Relaxed point defects in Hf2GeN (P63/mmc)

Each is one defect in a periodic cell, named by the atoms that it adds and removes. Nearby atoms may have rearranged, and its site needn't be the most stable one. Unless it was free, the lattice is the bulk crystal's, which may come from another functional.

One interstitial O atom (Ge18Hf36N18O), relaxed in PBEsol with the lattice free:
73
Lattice="4.8446 8.3911 0 4.8446 -8.3911 0 0 0 -13.2714" pbc="T T T"
Hf 4.84 -4.658 -12.074
Hf 3.233 -1.874 -12.074
Hf 4.85 0.927 -12.074
Hf 8.064 0.927 -12.074
Hf 3.229 3.734 -12.074
Hf 4.837 6.517 -12.074
Hf 6.457 -1.868 -12.022
Hf 1.612 0.929 -12.028
Hf 6.457 3.726 -12.02
Ge 4.545 -6.358 -9.958
Ge 6.457 -3.803 -9.958
Ge 3.28 -3.702 -9.958
Ge 1.612 -1.279 -9.958
Ge 4.782 -0.901 -9.958
Ge 8.132 -0.901 -9.958
O 1.612 0.929 -9.958
Ge 6.457 1.8 -9.958
Ge 3.524 2.033 -9.958
Ge 4.789 4.689 -9.958
Hf 6.457 -1.868 -7.893
Hf 1.612 0.929 -7.887
Hf 6.457 3.726 -7.896
Hf 4.84 -4.658 -7.842
Hf 3.233 -1.874 -7.842
Hf 4.85 0.927 -7.842
Hf 8.064 0.927 -7.842
Hf 3.229 3.734 -7.842
Hf 4.837 6.517 -7.842
N 4.855 -2.793 -6.616
N 8.059 -2.793 -6.616
N 0.016 0.007 -6.62
N 3.208 0.007 -6.62
N 6.457 -0.018 -6.616
N 1.612 2.772 -6.62
N 4.851 2.799 -6.621
N 8.063 2.799 -6.621
N 6.457 5.581 -6.621
Hf 4.839 -6.528 -5.38
Hf 3.224 -3.735 -5.383
Hf 6.457 -3.736 -5.394
Hf 1.612 -0.939 -5.38
Hf 4.839 -0.934 -5.394
Hf 8.075 -0.934 -5.394
Hf 3.23 1.863 -5.38
Hf 6.457 1.865 -5.383
Hf 4.845 4.657 -5.383
Ge 4.842 -4.649 -3.322
Ge 3.241 -1.876 -3.322
Ge 6.457 -1.868 -3.322
Ge 1.612 0.929 -3.322
Ge 4.856 0.921 -3.322
Ge 8.058 0.921 -3.322
Ge 3.227 3.742 -3.322
Ge 6.457 3.726 -3.322
Ge 4.828 6.515 -3.322
Hf 4.839 -6.528 -1.264
Hf 3.224 -3.735 -1.261
Hf 6.457 -3.736 -1.251
Hf 1.612 -0.939 -1.264
Hf 4.839 -0.934 -1.251
Hf 8.075 -0.934 -1.251
Hf 3.23 1.863 -1.264
Hf 6.457 1.865 -1.261
Hf 4.845 4.657 -1.261
N 4.855 -2.793 -0.028
N 8.059 -2.793 -0.028
N 0.016 0.007 -0.024
N 3.208 0.007 -0.024
N 6.457 -0.018 -0.028
N 1.612 2.772 -0.024
N 4.851 2.799 -0.023
N 8.063 2.799 -0.023
N 6.457 5.581 -0.023
